Relaxed point defects in CdIn2GeSb4 (I-42m)

Each is one defect in a periodic cell, named by the atoms that it adds and removes. Nearby atoms may have rearranged, and its site needn't be the most stable one. Unless it was free, the lattice is the bulk crystal's, which may come from another functional.

Cd in place of one Sb atom (Cd7Ge6In12Sb23, charge -2, atomic moments summing to 0.5 μB), relaxed in r2SCAN:
48
Lattice="3.2411 -9.7234 -6.3599 3.2411 9.7234 -6.3599 9.7234 -3.2411 6.3599" pbc="T T T"
Cd 6.432 0.011 -12.585
In 6.482 -3.146 -9.519
Sb 11.395 -1.581 -7.997
Sb 8.044 -4.922 -7.943
Sb 4.98 4.919 -7.909
Sb 4.904 -1.557 -7.801
Cd 7.981 1.497 -7.791
Ge 6.49 -6.453 -6.398
Cd 9.706 -3.205 -6.404
Ge 12.908 -0.062 -6.399
Cd 3.296 3.254 -6.36
Ge 6.486 0.031 -6.303
Ge 6.415 6.507 -6.3
Sb 8.091 -8.004 -4.937
Sb 4.914 -4.911 -4.899
Sb 11.458 -4.871 -4.871
Sb 11.366 1.528 -4.889
Sb 8.043 4.869 -4.92
Sb 7.974 -1.612 -4.808
Sb 14.536 -1.433 -4.789
Sb 4.857 1.481 -4.778
Sb 4.991 8.176 -4.713
In 9.759 -6.453 -3.253
In 6.471 -3.309 -3.156
In 13.051 -3.22 -3.172
In 9.718 -0.056 -3.217
In 6.479 3.208 -3.217
In 12.921 3.174 -3.17
In 9.724 6.409 -3.215
In 6.535 -9.475 -3.081
In 3.413 -6.542 -3.122
In 3.17 -0.034 -3.118
Sb 11.222 -8.208 -1.569
Sb 8.205 1.68 -1.557
Sb 8.218 -4.817 -1.525
Sb 4.766 -1.741 -1.515
Sb 11.321 -1.675 -1.533
Sb 1.636 1.681 -1.479
Sb 11.31 4.798 -1.493
Cd 6.5 -6.539 -0.13
Cd 12.877 -6.509 -0.053
Cd 6.503 -0.036 -0.077
Ge 9.754 -3.229 -0.017
Ge 9.737 3.247 -0.003
Sb 11.235 -4.829 1.534
Sb 8.174 -1.708 1.504
Sb 11.311 1.718 1.523
In 9.733 -0.001 3.164

Cd in place of one Ge atom (Cd7Ge5In12Sb24, charge -2), relaxed in r2SCAN:
48
Lattice="3.2411 -9.7234 -6.3599 3.2411 9.7234 -6.3599 9.7234 -3.2411 6.3599" pbc="T T T"
In 6.396 -3.262 -9.571
Sb 4.886 -1.587 -7.961
Sb 8.09 1.606 -7.953
Sb 7.993 -4.877 -7.87
Sb 11.376 -1.554 -7.9
Sb 4.96 4.924 -7.889
Ge 6.462 -6.452 -6.358
Cd 9.718 3.215 -6.368
Cd 16.158 -3.255 -6.279
Cd 9.693 -3.232 -6.319
Cd 6.493 -0.003 -6.341
Ge 12.94 -0.026 -6.35
Cd 3.295 3.24 -6.313
Sb 8.074 -8.028 -4.925
Sb 11.391 -4.958 -4.905
Sb 4.939 -4.849 -4.877
Sb 8.104 -1.602 -4.751
Sb 14.488 -1.529 -4.786
Sb 11.403 1.519 -4.816
Sb 4.884 1.597 -4.756
Sb 8.012 4.91 -4.834
Sb 4.938 8.023 -4.804
In 6.508 -9.643 -3.211
In 9.712 -6.481 -3.198
In 3.325 -6.444 -3.206
In 12.935 -3.322 -3.205
In 12.976 3.223 -3.177
In 9.701 6.473 -3.18
In 6.567 -3.272 -3.144
In 9.784 -0.108 -3.135
In 3.217 0.075 -3.139
In 6.398 3.265 -3.144
Sb 4.79 -1.707 -1.561
Sb 8.205 1.694 -1.607
Sb 11.232 -8.2 -1.535
Sb 8.21 -4.828 -1.457
Sb 11.366 -1.726 -1.471
Sb 1.625 1.689 -1.461
Sb 11.274 4.783 -1.523
Cd 12.937 -6.467 -0.107
Cd 6.521 -0.004 -0.095
Ge 3.245 -3.223 0.011
Ge 9.764 -3.245 0.029
Ge 9.708 3.214 -0.019
Sb 11.307 -4.797 1.546
Sb 8.165 -1.702 1.51
Sb 11.25 1.65 1.464
In 9.712 -0.007 3.183

Cd in place of one Ge atom (Cd7Ge5In12Sb24, charge -1, atomic moments summing to 0.5 μB), relaxed in r2SCAN:
48
Lattice="3.2411 -9.7234 -6.3599 3.2411 9.7234 -6.3599 9.7234 -3.2411 6.3599" pbc="T T T"
Cd 6.438 -0.011 -12.633
In 6.402 -3.255 -9.583
Sb 4.862 -1.608 -7.955
Sb 7.988 -4.873 -7.872
Sb 11.372 -1.55 -7.9
Sb 8.104 1.614 -7.945
Sb 4.959 4.916 -7.882
Ge 6.465 -6.458 -6.371
Cd 6.487 -0.003 -6.394
Ge 12.945 -0.023 -6.365
Cd 9.725 3.225 -6.362
Cd 9.684 -3.218 -6.337
Cd 3.305 3.232 -6.319
Sb 8.072 -8.029 -4.928
Sb 11.386 -4.955 -4.901
Sb 4.942 -4.86 -4.877
Sb 14.489 -1.524 -4.785
Sb 11.414 1.521 -4.819
Sb 8.017 4.914 -4.833
Sb 4.939 8.028 -4.802
Sb 8.083 -1.591 -4.723
Sb 4.9 1.577 -4.724
In 6.51 -9.641 -3.219
In 9.709 -6.485 -3.208
In 3.325 -6.446 -3.21
In 12.935 -3.314 -3.22
In 12.975 3.224 -3.176
In 9.703 6.472 -3.18
In 6.546 -3.281 -3.137
In 9.792 -0.084 -3.141
In 3.207 0.057 -3.128
In 6.421 3.275 -3.142
Sb 8.201 1.69 -1.591
Sb 11.236 -8.197 -1.539
Sb 8.216 -4.832 -1.46
Sb 4.789 -1.707 -1.542
Sb 11.37 -1.727 -1.469
Sb 1.619 1.689 -1.461
Sb 11.283 4.791 -1.52
Cd 12.924 -6.478 -0.089
Cd 6.523 -0.01 -0.082
Ge 3.241 -3.227 0.012
Ge 9.762 -3.243 0.022
Ge 9.715 3.223 -0.035
Sb 11.302 -4.8 1.549
Sb 8.165 -1.706 1.513
Sb 11.249 1.652 1.471
In 9.712 -0.012 3.177

In in place of one Cd atom (Cd5Ge6In13Sb24, charge -1), relaxed in r2SCAN:
48
Lattice="3.2411 -9.7234 -6.3599 3.2411 9.7234 -6.3599 9.7234 -3.2411 6.3599" pbc="T T T"
In 6.516 0.018 -12.649
In 6.485 3.201 -9.55
In 6.461 -3.233 -9.502
In 9.708 0.005 -9.534
Sb 8.032 -4.93 -7.868
Sb 11.433 -1.514 -7.887
Sb 8.05 1.566 -7.86
Sb 4.969 4.939 -7.905
Sb 4.948 -1.544 -7.823
Ge 6.464 -6.498 -6.352
Cd 9.749 -3.207 -6.381
Cd 3.285 3.273 -6.368
Ge 6.511 0.032 -6.326
Ge 12.935 0.06 -6.301
Ge 6.536 6.456 -6.324
Sb 8.027 -8.082 -4.878
Sb 4.881 -4.945 -4.876
Sb 11.406 -4.913 -4.828
Sb 8.048 -1.554 -4.83
Sb 14.5 -1.588 -4.841
Sb 4.929 1.561 -4.816
Sb 11.322 1.622 -4.819
Sb 8.09 4.859 -4.819
Sb 4.922 8.011 -4.834
In 9.704 -6.514 -3.222
In 6.457 -3.267 -3.224
In 3.229 -0.065 -3.224
In 9.72 0.013 -3.15
In 12.964 3.23 -3.18
In 12.978 -3.27 -3.133
In 6.498 3.237 -3.141
Sb 11.248 -8.18 -1.554
Sb 8.167 -4.802 -1.582
Sb 4.792 -1.717 -1.565
Sb 1.677 1.671 -1.592
Sb 11.297 -1.676 -1.511
Sb 8.202 1.714 -1.475
Sb 11.3 4.815 -1.502
Cd 12.943 -6.504 -0.052
Cd 6.469 -0.009 -0.061
Cd 6.502 -6.451 -0.015
Ge 9.714 -3.245 -0.021
Ge 9.756 3.269 0.056
Sb 11.253 -4.833 1.467
Sb 8.129 -1.707 1.468
Sb 11.288 1.668 1.544
In 9.652 -0.02 3.149
In 6.471 -3.232 3.18

In in place of one Cd atom (Cd11Ge12In25Sb48, charge +1), relaxed in r2SCAN:
96
Lattice="-9.7234 -9.7234 -6.3599 9.7234 -9.7234 -6.3599 6.4823 -6.4823 12.7198" pbc="T T T"
In 0.033 -16.19 -9.522
Sb 1.551 -17.895 -7.86
Sb -1.559 -14.519 -7.883
Sb 4.948 -14.498 -7.879
Ge -0.001 -12.97 -6.366
Cd -3.227 -9.725 -6.361
Cd 3.226 -9.725 -6.361
In 9.719 -9.726 -6.36
Cd 3.251 -16.193 -6.349
Ge 6.483 -12.964 -6.328
Sb 4.939 -17.901 -4.834
Sb 1.544 -14.512 -4.834
Sb 8.036 -14.526 -4.83
Sb -8.014 -11.427 -4.807
Sb -1.544 -11.421 -4.84
Sb 4.915 -11.416 -4.832
Sb -4.915 -8.03 -4.833
Sb 1.543 -8.031 -4.834
Sb 8.017 -8.021 -4.804
In 3.234 -19.439 -3.186
In -0.004 -16.206 -3.182
In 6.475 -16.208 -3.167
In -3.238 -12.963 -3.189
In 3.227 -12.972 -3.17
In 9.693 -12.975 -3.161
In 6.464 -9.76 -3.157
In -6.464 -9.686 -3.162
In 0 -9.726 -3.181
In -3.23 -6.476 -3.17
In 3.246 -6.496 -3.19
Sb 4.792 -21.129 -1.522
Sb 1.682 -17.758 -1.523
Sb 8.177 -17.755 -1.521
Sb -1.692 -14.654 -1.528
Sb 4.782 -14.658 -1.514
Sb -4.791 -11.279 -1.529
Sb 1.683 -11.273 -1.519
Sb 8.173 -11.274 -1.5
Sb -1.689 -8.181 -1.519
Sb 4.79 -8.173 -1.518
Sb 1.694 -4.807 -1.524
Cd 6.48 -19.437 -0.001
Ge 3.231 -16.212 -0.002
Ge 9.723 -16.203 -0.001
Cd -0.004 -12.969 -0.003
Cd 6.47 -12.971 0.011
Cd 12.959 -12.958 -0.007
Ge -3.244 -9.728 -0.003
Ge 3.239 -9.731 -0.003
Ge 9.718 -9.719 0.017
Cd 0.002 -6.493 0.001
Cd 6.473 -6.477 0.002
Ge 3.243 -3.243 -0.029
Sb 8.176 -21.128 1.525
Sb 11.277 -17.758 1.519
Sb 4.787 -17.75 1.524
Sb 1.69 -14.657 1.524
Sb 8.172 -14.662 1.525
Sb -1.689 -11.273 1.523
Sb 4.782 -11.273 1.53
Sb 11.273 -11.272 1.528
Sb 1.697 -8.181 1.522
Sb 8.162 -8.172 1.53
Sb 4.775 -4.775 1.527
In 3.247 -19.455 3.167
In 9.729 -19.435 3.189
In 0.014 -16.242 3.159
In 6.478 -16.207 3.179
In 12.952 -16.174 3.158
In -3.272 -12.95 3.161
In 3.239 -12.969 3.182
In 9.716 -12.961 3.174
In -0.002 -9.721 3.177
In 6.477 -9.728 3.178
In 3.239 -6.483 3.173
Sb 1.565 -17.897 4.838
Sb 8.025 -17.897 4.837
Sb -1.54 -14.505 4.81
Sb 4.932 -14.514 4.837
Sb 11.398 -14.522 4.836
Sb 1.533 -11.43 4.833
Sb 8.028 -11.418 4.836
Sb 4.926 -8.035 4.829
Sb 1.556 -4.933 4.836
Ge 12.962 -12.972 6.328
Cd 3.237 -9.731 6.349
Cd 9.73 -9.739 6.35
Ge 6.484 -6.487 6.341
Ge 0.003 -12.967 6.385
Ge 6.483 -12.969 6.355
Sb 4.932 -11.418 7.879
Sb 11.428 -11.438 7.881
Sb 8.032 -8.036 7.868
Sb 4.938 -4.938 7.864
In 6.516 -9.744 9.521
Sb 4.779 -8.189 11.168

Sb in place of one Ge atom (Cd12Ge11In24Sb49, charge +1), relaxed in r2SCAN:
96
Lattice="-9.7234 -9.7234 -6.3599 9.7234 -9.7234 -6.3599 6.4823 -6.4823 12.7198" pbc="T T T"
Sb -1.689 -17.752 -11.218
In -0.03 -16.155 -9.594
Sb 1.648 -17.801 -7.996
Sb -1.555 -14.51 -7.882
Sb 4.94 -14.505 -7.893
Cd -3.271 -16.173 -6.382
Ge 0 -12.96 -6.368
Ge 6.487 -12.961 -6.375
Cd 3.23 -9.725 -6.36
Cd 3.279 -16.17 -6.332
Sb 8.024 -14.526 -4.859
Sb -8.026 -11.418 -4.865
Sb 4.922 -11.432 -4.852
Sb -4.916 -8.019 -4.852
Sb 4.948 -17.899 -4.844
Sb 1.551 -14.503 -4.839
Sb -1.543 -11.418 -4.839
Sb 1.546 -8.034 -4.83
In 6.492 -16.203 -3.177
In -3.233 -12.966 -3.189
In 3.238 -12.956 -3.174
In 9.764 -13.012 -3.236
In -6.432 -9.76 -3.231
In -0.002 -9.726 -3.178
In 6.438 -9.688 -3.231
In -3.236 -6.483 -3.179
In 3.237 -6.484 -3.183
In 3.293 -19.408 -3.135
In 0.042 -16.158 -3.129
Sb 8.081 -11.37 -1.639
Sb 4.81 -21.149 -1.508
Sb 1.692 -17.76 -1.497
Sb 8.179 -17.75 -1.523
Sb 4.781 -14.666 -1.53
Sb -1.699 -14.641 -1.502
Sb -4.781 -11.277 -1.52
Sb 1.687 -11.271 -1.519
Sb -1.69 -8.175 -1.525
Sb 4.789 -8.173 -1.517
Sb 1.691 -4.793 -1.527
Cd 6.49 -19.434 0
Ge -3.233 -16.21 0.01
Ge 3.242 -16.202 0.011
Ge 9.724 -16.206 0
Cd -6.448 -12.994 -0.025
Cd 0.004 -12.955 0.01
Cd 6.444 -12.995 0.022
Ge -3.228 -9.728 -0.004
Ge 3.236 -9.724 -0.002
Sb 9.724 -9.726 -0.005
Cd 0.006 -6.491 -0.013
Ge 3.248 -3.248 -0.017
Sb 8.198 -21.125 1.507
Sb 4.794 -17.751 1.527
Sb 11.27 -17.749 1.527
Sb -4.78 -14.665 1.533
Sb 1.692 -14.655 1.528
Sb 8.171 -14.661 1.521
Sb -1.687 -11.265 1.531
Sb 4.782 -11.272 1.523
Sb 1.694 -8.175 1.52
Sb 4.78 -4.782 1.534
Sb 11.367 -11.365 1.642
Sb 8.083 -8.082 1.643
In 3.237 -19.441 3.174
In 9.726 -19.437 3.182
In 0 -16.205 3.178
In 6.479 -16.205 3.184
In 12.966 -16.209 3.174
In -3.232 -12.963 3.174
In 3.235 -12.964 3.189
In 9.684 -13.009 3.231
In 6.432 -9.76 3.231
In 0.004 -9.717 3.18
In 3.242 -6.488 3.176
Sb 1.552 -17.894 4.835
Sb 8.031 -17.896 4.836
Sb -1.548 -14.512 4.832
Sb 4.93 -14.514 4.837
Sb 1.55 -11.408 4.84
Sb 1.555 -4.936 4.842
Sb 11.425 -14.53 4.851
Sb 8.025 -11.418 4.867
Sb 4.919 -8.018 4.859
Cd -3.238 -16.203 6.339
Ge 0.004 -12.967 6.347
Cd 3.247 -16.213 6.353
Ge 6.47 -12.976 6.372
Ge 12.955 -12.957 6.358
Cd 3.234 -9.724 6.368
Cd 9.716 -9.724 6.377
Sb 4.931 -11.416 7.886
Sb 11.412 -11.418 7.889
Sb 8.031 -8.033 7.896
In 6.481 -9.726 9.54
Sb 4.794 -8.171 11.192

Ge in place of one In atom (Cd12Ge13In23Sb48, charge +1), relaxed in r2SCAN:
96
Lattice="-9.7234 -9.7234 -6.3599 9.7234 -9.7234 -6.3599 6.4823 -6.4823 12.7198" pbc="T T T"
Sb -1.615 -17.702 -11.125
Ge -0.003 -16.213 -9.541
Sb 1.5 -17.82 -7.955
Sb -1.495 -14.6 -7.955
Sb 4.946 -14.506 -7.888
Cd 3.229 -16.17 -6.384
Ge 0.034 -13.005 -6.385
Cd -3.231 -9.737 -6.368
Ge 6.486 -12.963 -6.348
Cd -9.69 -9.72 -6.341
Sb 1.549 -20.957 -4.874
Sb 4.905 -17.903 -4.873
Sb -4.913 -14.522 -4.856
Sb -1.552 -11.462 -4.872
Sb 1.565 -14.516 -4.818
Sb 8.024 -14.534 -4.832
Sb 4.957 -11.383 -4.84
Sb -4.923 -8.037 -4.837
Sb 1.536 -8.039 -4.836
In 3.226 -19.432 -3.194
In -0.009 -16.199 -3.165
In 6.462 -16.229 -3.182
In -3.254 -12.962 -3.188
In 9.721 -12.985 -3.183
In 3.259 -12.939 -3.175
In -6.491 -9.718 -3.215
In -0.009 -9.747 -3.2
In -3.235 -6.481 -3.182
In 3.221 -6.493 -3.181
In 6.496 -9.713 -3.136
Sb 4.789 -21.131 -1.543
Sb 1.68 -17.758 -1.515
Sb 8.157 -17.785 -1.501
Sb 4.79 -14.659 -1.521
Sb -1.71 -14.65 -1.516
Sb -4.822 -11.262 -1.526
Sb 1.678 -11.279 -1.522
Sb 8.168 -11.295 -1.511
Sb -1.694 -8.189 -1.539
Sb 4.766 -8.181 -1.516
Sb 1.679 -4.8 -1.524
Ge 3.268 -22.655 0.022
Cd 6.436 -19.458 0.016
Ge 3.228 -16.199 -0.002
Ge 9.713 -16.214 -0.004
Cd -0.014 -12.964 0
Cd 6.468 -12.976 0.026
Cd 12.952 -12.966 -0.006
Ge -3.25 -9.726 -0.017
Ge 3.222 -9.737 0.008
Ge 9.687 -9.691 -0.029
Cd -0.007 -6.498 -0.005
Cd 6.486 -6.516 -0.019
Ge 3.243 -3.265 -0.01
Sb 11.243 -17.779 1.525
Sb 4.782 -17.737 1.532
Sb 1.681 -14.655 1.526
Sb 8.191 -14.66 1.541
Sb -1.707 -11.27 1.519
Sb 4.766 -11.279 1.545
Sb 1.681 -8.183 1.531
Sb 8.163 -8.169 1.537
Sb 1.699 -1.72 1.524
Sb 8.092 -21.204 1.591
In 3.246 -19.465 3.149
In 9.703 -19.458 3.205
In 0.015 -16.232 3.173
In 6.476 -16.194 3.188
In 12.951 -16.218 3.182
In -3.249 -12.971 3.165
In 3.209 -12.966 3.207
In 9.744 -12.943 3.183
In -0.016 -9.731 3.182
In 6.466 -9.73 3.187
In 3.249 -6.49 3.167
Sb 1.573 -17.928 4.848
Sb 8.031 -17.889 4.842
Sb -1.56 -14.536 4.818
Sb 4.924 -14.506 4.846
Sb 8.024 -11.419 4.839
Sb 4.919 -8.039 4.843
Sb 1.551 -4.948 4.833
Sb 11.445 -14.509 4.862
Sb 1.502 -11.411 4.88
Cd 9.728 -16.193 6.363
Ge -0.039 -13.012 6.379
Ge 6.477 -12.963 6.366
Cd 3.23 -9.731 6.366
Cd 9.705 -9.722 6.356
Ge 6.47 -6.488 6.36
Sb 4.935 -11.409 7.892
Sb 11.396 -11.423 7.886
Sb 8.02 -8.031 7.889
Sb 4.915 -4.944 7.881
In 6.475 -9.71 9.556
Sb 4.787 -8.151 11.229

In in place of one Ge atom (Cd12Ge11In25Sb48, charge -1), relaxed in r2SCAN:
96
Lattice="-9.7234 -9.7234 -6.3599 9.7234 -9.7234 -6.3599 6.4823 -6.4823 12.7198" pbc="T T T"
Cd 0.012 -19.431 -12.699
Sb -1.68 -17.758 -11.164
In 0.054 -16.178 -9.57
Sb 1.635 -17.815 -7.951
Sb -1.537 -14.528 -7.892
Sb 4.956 -14.497 -7.88
In 0.01 -19.444 -6.357
Cd 3.268 -16.186 -6.371
Ge -0.001 -12.979 -6.364
Ge 6.499 -12.955 -6.374
Ge -6.493 -12.944 -6.351
Cd 3.214 -9.74 -6.359
Cd -3.247 -16.183 -6.339
Sb 8.036 -14.549 -4.885
Sb 4.905 -11.436 -4.862
Sb -4.881 -8.03 -4.879
Sb 4.918 -17.912 -4.823
Sb -1.622 -17.821 -4.757
Sb -4.942 -14.494 -4.839
Sb 1.539 -14.532 -4.829
Sb -8.034 -11.405 -4.815
Sb -1.543 -11.425 -4.836
Sb 1.552 -8.025 -4.828
In 6.476 -16.199 -3.198
In -3.246 -12.96 -3.171
In 3.234 -12.983 -3.186
In 9.682 -12.987 -3.214
In 6.467 -9.769 -3.208
In -6.453 -9.673 -3.212
In 0.003 -9.728 -3.184
In -3.237 -6.478 -3.182
In 3.264 -6.486 -3.177
In 3.272 -19.499 -3.143
In -0.042 -16.179 -3.145
Sb 8.107 -11.348 -1.591
Sb 4.838 -21.143 -1.468
Sb 1.687 -17.765 -1.542
Sb 8.187 -17.721 -1.53
Sb 4.772 -14.679 -1.517
Sb -1.689 -14.614 -1.471
Sb -4.804 -11.261 -1.529
Sb 1.706 -11.266 -1.521
Sb -1.696 -8.189 -1.529
Sb 4.817 -8.179 -1.527
Sb 1.711 -4.786 -1.525
Ge 3.265 -22.704 0.017
Cd 6.51 -19.404 0.006
Ge -3.225 -16.209 0.018
Ge 3.223 -16.228 -0.011
Ge 9.733 -16.183 0.002
Cd -6.458 -12.977 0.022
Cd 6.467 -12.983 -0.029
Cd 0.019 -12.934 0.031
Ge -3.251 -9.726 0.001
Ge 3.261 -9.719 -0.003
Cd 0.018 -6.502 -0.032
Sb 1.704 -21.143 1.518
Sb 8.205 -21.105 1.491
Sb -1.667 -17.768 1.524
Sb 4.788 -17.746 1.53
Sb 11.267 -17.736 1.544
Sb -4.765 -14.663 1.534
Sb 1.708 -14.656 1.529
Sb 8.191 -14.632 1.528
Sb -1.689 -11.253 1.541
Sb 4.816 -11.262 1.525
Sb 1.712 -8.165 1.522
Sb 11.352 -11.351 1.605
In 3.251 -19.455 3.181
In 9.733 -19.443 3.19
In 0.011 -16.205 3.178
In 6.497 -16.189 3.16
In 12.978 -16.195 3.187
In -3.23 -12.961 3.189
In 9.77 -12.988 3.216
In 3.261 -12.95 3.171
In 0.009 -9.699 3.18
In 6.457 -9.678 3.213
In 3.246 -6.463 3.193
Sb 1.556 -17.902 4.837
Sb 8.013 -17.904 4.829
Sb -1.532 -14.513 4.84
Sb 4.954 -14.503 4.829
Sb 1.561 -11.405 4.828
Sb 8.03 -11.418 4.822
Sb 1.548 -4.907 4.833
Sb 11.427 -14.546 4.886
Sb 4.903 -8.019 4.888
Cd 3.277 -16.215 6.331
Ge 0.024 -12.96 6.347
Cd 9.732 -9.738 6.341
Ge 6.494 -12.955 6.358
Cd 3.222 -9.721 6.392
Sb 4.944 -11.411 7.891
In 6.496 -9.718 9.542
Sb 4.814 -8.16 11.202

Cd in place of one In atom (Cd13Ge12In23Sb48, charge -1), relaxed in r2SCAN:
96
Lattice="-9.7234 -9.7234 -6.3599 9.7234 -9.7234 -6.3599 6.4823 -6.4823 12.7198" pbc="T T T"
Sb -1.682 -17.727 -11.172
Cd 0 -16.208 -9.538
Sb 1.521 -17.887 -7.897
Sb -1.521 -14.524 -7.903
Sb 4.915 -14.515 -7.88
Ge 0.034 -19.453 -6.366
Cd -3.218 -16.175 -6.381
Cd 3.229 -16.243 -6.375
Ge -6.483 -12.955 -6.356
Ge -0.028 -12.966 -6.368
Ge 6.473 -12.97 -6.367
Cd -3.251 -9.716 -6.353
Cd 3.239 -9.735 -6.361
Cd 9.69 -9.704 -6.342
Sb 1.544 -14.511 -4.852
Sb 4.943 -17.901 -4.827
Sb 8.031 -14.507 -4.836
Sb -8.032 -11.404 -4.835
Sb -1.545 -11.405 -4.83
Sb 4.93 -11.429 -4.828
Sb -4.948 -8.029 -4.836
Sb 1.553 -8.027 -4.833
In 3.254 -19.46 -3.173
In 0.007 -16.21 -3.197
In 6.485 -16.2 -3.179
In -3.238 -12.964 -3.184
In 3.23 -12.979 -3.191
In 9.722 -12.953 -3.181
In -0.002 -9.717 -3.175
In 6.501 -9.716 -3.21
In -3.257 -6.481 -3.183
In 3.257 -6.481 -3.182
In -6.499 -9.707 -3.149
Sb 4.792 -21.141 -1.5
Sb 1.693 -17.758 -1.529
Sb 8.172 -17.75 -1.525
Sb -1.68 -14.659 -1.529
Sb 4.788 -14.655 -1.523
Sb -4.788 -11.279 -1.525
Sb 1.694 -11.273 -1.527
Sb 8.176 -11.264 -1.52
Sb -1.696 -8.167 -1.518
Sb 4.811 -8.176 -1.524
Sb 1.699 -4.789 -1.524
Cd 0.011 -19.452 0.004
Cd 6.517 -19.459 0.022
Ge -3.231 -16.206 -0.002
Ge 3.248 -16.216 -0.003
Ge 9.726 -16.207 -0.002
Cd 0.007 -12.967 -0.002
Cd 6.489 -12.962 -0.014
Ge -3.24 -9.73 0.001
Ge 3.252 -9.723 -0.012
Cd 0.001 -6.477 -0.002
Sb 8.164 -21.171 1.544
Sb 1.71 -21.143 1.52
Sb -1.685 -17.756 1.527
Sb 4.789 -17.767 1.527
Sb 11.274 -17.751 1.53
Sb -4.783 -14.66 1.526
Sb 1.701 -14.663 1.522
Sb 8.168 -14.662 1.519
Sb -1.687 -11.275 1.528
Sb 4.802 -11.268 1.518
Sb 11.274 -11.285 1.541
Sb 1.701 -8.177 1.516
Sb 8.185 -8.184 1.505
Sb 4.788 -4.791 1.525
In 3.254 -19.463 3.211
In 9.702 -19.462 3.154
In -0.005 -16.195 3.185
In 6.482 -16.217 3.179
In 12.964 -16.206 3.18
In -3.24 -12.962 3.192
In 3.251 -12.958 3.171
In 9.722 -12.974 3.18
In 0.005 -9.718 3.178
In 6.498 -9.716 3.168
In 3.246 -6.481 3.181
Sb 1.547 -17.892 4.834
Sb 8.031 -17.904 4.843
Sb 4.931 -14.517 4.835
Sb 11.401 -14.52 4.833
Sb 1.562 -11.417 4.826
Sb 8.036 -11.413 4.837
Sb 4.942 -8.033 4.837
Sb 1.552 -4.93 4.837
Sb -1.547 -14.51 4.851
Ge 6.483 -12.966 6.355
Ge 12.968 -13 6.362
Ge -0.002 -12.935 6.363
Cd 3.242 -9.719 6.357
Cd 3.245 -3.243 6.363
Sb 4.934 -11.42 7.883
In 6.483 -9.723 9.541
Sb 4.791 -8.179 11.199
